Relaxed surfaces of AcPt2Si (Cmcm)

Miller indices refer to the conventional cell with roughly a = 4.2 Å, b = 18.7 Å, c = 4.3 Å. A slab's termination, or an adsorbate's site, needn't be the most stable one. Unless it was free, the lattice is the bulk crystal's, which may come from another functional.

A (131) slab with C added as an adsorbate (6 Ac, 1 C, 12 Pt and 6 Si atoms), relaxed in RPBE with the first 14 atoms held:
25
Lattice="6.1277 0 0 -1.5535 10.3599 0 0 0 22.9367" pbc="T T F"
Si 2.25 0.048 6.805
Pt 0.734 4.619 7.338
Ac 5.285 1.321 7.407
Pt 2.246 2.27 7.619
Ac 3.763 5.606 7.616
Pt -0.731 8.722 7.709
Pt 2.163 8.706 7.678
Si 0.698 6.813 8.263
Si 3.786 9.051 9.458
Pt 3.776 3.246 9.844
Ac 2.301 0.08 10.168
Pt -0.804 7.199 10.235
Pt 2.271 7.239 10.202
Ac 0.72 3.997 10.269
Pt 5.372 0.847 10.585
Si 3.805 5.362 10.976
Si 0.769 7.617 12.122
Pt 2.079 5.594 12.625
Pt 0.847 1.615 12.73
Pt -0.78 5.877 12.789
Ac 3.843 8.78 12.819
Pt 0.797 9.73 13.139
Ac 3.951 2.69 13.177
Si 0.983 3.749 13.792
C -0.651 4.482 14.166

A (131) slab with C added as an adsorbate (6 Ac, 1 C, 12 Pt and 6 Si atoms), relaxed in RPBE with the first 14 atoms held:
25
Lattice="6.1277 0 0 -1.5535 10.3599 0 0 0 22.9367" pbc="T T F"
Si 2.25 0.048 6.805
Pt 0.734 4.619 7.338
Ac 5.285 1.321 7.407
Pt 2.246 2.27 7.619
Ac 3.763 5.606 7.616
Pt -0.731 8.722 7.709
Pt 2.163 8.706 7.678
Si 0.698 6.813 8.263
Si 3.786 9.051 9.458
Pt 3.776 3.246 9.844
Ac 2.301 0.08 10.168
Pt -0.804 7.199 10.235
Pt 2.271 7.239 10.202
Ac 0.72 3.997 10.269
Pt 5.346 0.866 10.527
Si 3.783 5.363 10.934
Si 0.78 7.612 12.116
Pt 0.729 1.36 12.843
Pt 2.241 5.771 12.752
Pt -0.849 5.926 12.771
Ac 3.843 8.907 12.846
Ac 3.757 2.837 13.21
Pt 0.835 9.687 13.15
Si 0.619 4.499 13.928
C 0.135 2.779 13.999

A (131) slab (6 Ac, 12 Pt and 6 Si atoms), relaxed in RPBE with the first 14 atoms held:
24
Lattice="6.1277 0 0 -1.5535 10.3599 0 0 0 22.9367" pbc="T T F"
Si 2.25 0.048 6.805
Pt 0.734 4.619 7.338
Ac 5.285 1.321 7.407
Pt 2.246 2.27 7.619
Ac 3.763 5.606 7.616
Pt -0.731 8.722 7.709
Pt 2.163 8.706 7.678
Si 0.698 6.813 8.263
Si 3.786 9.051 9.458
Pt 3.776 3.246 9.844
Ac 2.301 0.08 10.168
Pt -0.804 7.199 10.235
Pt 2.271 7.239 10.202
Ac 0.72 3.997 10.269
Pt 5.372 0.829 10.594
Si 3.808 5.383 10.98
Si 0.765 7.627 12.18
Pt 2.197 5.72 12.727
Pt 0.769 1.808 12.821
Pt -0.703 5.737 12.762
Ac 3.831 8.831 12.824
Ac 3.861 2.761 13.029
Pt 0.724 9.818 13.101
Si 0.765 4.035 13.621

A (131) slab with CH3 added as an adsorbate (6 Ac, 1 C, 3 H, 12 Pt and 6 Si atoms), relaxed in RPBE with the first 14 atoms held:
28
Lattice="6.1277 0 0 -1.5535 10.3599 0 0 0 22.9367" pbc="T T F"
Si 2.25 0.048 6.805
Pt 0.734 4.619 7.338
Ac 5.285 1.321 7.407
Pt 2.246 2.27 7.619
Ac 3.763 5.606 7.616
Pt -0.731 8.722 7.709
Pt 2.163 8.706 7.678
Si 0.698 6.813 8.263
Si 3.786 9.051 9.458
Pt 3.776 3.246 9.844
Ac 2.301 0.08 10.168
Pt -0.804 7.199 10.235
Pt 2.271 7.239 10.202
Ac 0.72 3.997 10.269
Pt 5.328 0.843 10.573
Si 3.808 5.391 10.968
Si 0.758 7.623 12.17
Pt -0.68 5.721 12.74
Pt 2.176 5.71 12.71
Pt 0.816 1.853 12.826
Ac 3.816 8.796 12.795
Ac 3.867 2.744 12.966
Pt 0.687 9.827 13.077
Si 0.768 4.08 13.806
C 0.791 3.983 15.741
H -0.079 3.431 16.133
H 1.69 3.464 16.112
H 0.775 4.995 16.168
